Relaxed crystal structures

LiMnVO4 (Cmcm), relaxed in PBE:
{"group": "Cmcm", "cell": {"a": 5.826, "b": 8.654, "c": 6.318}, "sites": [["Li", "4c", 0, 0.3362, 0.25], ["Mn", "4a", 0, 0, 0], ["V", "4c", 0, 0.6461, 0.25], ["O", "8f", 0, 0.2394, 0.5291], ["O", "8g", 0.239, 0.521, 0.25]]}

LiFePO4 (Cmcm), relaxed in PBE:
{"group": "Cmcm", "cell": {"a": 5.696, "b": 8.347, "c": 6.053}, "sites": [["Li", "4c", 0, 0.3375, 0.25], ["Fe", "4a", 0, 0, 0], ["P", "4c", 0, 0.6502, 0.25], ["O", "8f", 0, 0.2439, 0.541], ["O", "8g", 0.2184, 0.5341, 0.25]]}

LiCoPO4 (Cmcm), relaxed in PBE:
{"group": "Cmcm", "cell": {"a": 5.536, "b": 8.198, "c": 6.24}, "sites": [["Li", "4c", 0, 0.3292, 0.25], ["Co", "4a", 0, 0, 0], ["P", "4c", 0, 0.6502, 0.25], ["O", "8f", 0, 0.2438, 0.5455], ["O", "8g", 0.2265, 0.5335, 0.25]]}

CuMnVO4 (Cmcm), relaxed in PBE:
{"group": "Cmcm", "cell": {"a": 5.9, "b": 8.698, "c": 6.348}, "sites": [["Cu", "4c", 0, 0.3318, 0.25], ["Mn", "4a", 0, 0, 0], ["V", "4c", 0, 0.6416, 0.25], ["O", "8f", 0, 0.2414, 0.5301], ["O", "8g", 0.2477, 0.5228, 0.25]]}

LiMnPO4 (Cmcm), relaxed in PBE:
{"group": "Cmcm", "cell": {"a": 5.672, "b": 8.448, "c": 6.249}, "sites": [["Li", "4c", 0, 0.3367, 0.25], ["Mn", "4a", 0, 0, 0], ["P", "4c", 0, 0.648, 0.25], ["O", "8f", 0, 0.2491, 0.5463], ["O", "8g", 0.2203, 0.5332, 0.25]]}

NaMnVO4 (Cmcm), relaxed in PBE:
{"group": "Cmcm", "cell": {"a": 5.762, "b": 8.869, "c": 6.937}, "sites": [["Na", "4c", 0, 0.3159, 0.25], ["Mn", "4a", 0, 0, 0], ["V", "4c", 0, 0.658, 0.25], ["O", "8f", 0, 0.2246, 0.5548], ["O", "8g", 0.2492, 0.5434, 0.25]]}

NaFePO4 (Cmcm), relaxed in PBE:
{"group": "Cmcm", "cell": {"a": 5.511, "b": 8.455, "c": 6.935}, "sites": [["Na", "4c", 0, 0.3157, 0.25], ["Fe", "4a", 0, 0, 0], ["P", "4c", 0, 0.6666, 0.25], ["O", "8f", 0, 0.2264, 0.5685], ["O", "8g", 0.2326, 0.56, 0.25]]}

Li2FeF4 (Cmmm), relaxed in PBE:
{"group": "Cmmm", "cell": {"a": 5.863, "b": 8.619, "c": 3.148}, "sites": [["Li", "4i", 0, 0.155, 0], ["Fe", "2c", 0.5, 0, 0.5], ["F", "4g", 0.2381, 0, 0], ["F", "4j", 0, 0.2721, 0.5]]}

Li2MnF4 (Cmmm), relaxed in PBE:
{"group": "Cmmm", "cell": {"a": 5.877, "b": 8.716, "c": 3.191}, "sites": [["Li", "4i", 0, 0.1555, 0], ["Mn", "2c", 0.5, 0, 0.5], ["F", "4g", 0.2404, 0, 0], ["F", "4j", 0, 0.2649, 0.5]]}

NaLiCoF4 (Cmcm), relaxed in PBE:
{"group": "Cmcm", "cell": {"a": 5.655, "b": 9.207, "c": 6.638}, "sites": [["Na", "4c", 0, 0.329, 0.25], ["Co", "4a", 0, 0, 0], ["Li", "4c", 0, 0.6622, 0.25], ["F", "8f", 0, 0.211, 0.5372], ["F", "8g", 0.2583, 0.525, 0.25]]}

Li2CoF4 (Cmmm), relaxed in PBE:
{"group": "Cmmm", "cell": {"a": 5.703, "b": 8.61, "c": 3.149}, "sites": [["Li", "4i", 0, 0.1582, 0], ["Co", "2c", 0.5, 0, 0.5], ["F", "4g", 0.2478, 0, 0], ["F", "4j", 0, 0.2702, 0.5]]}
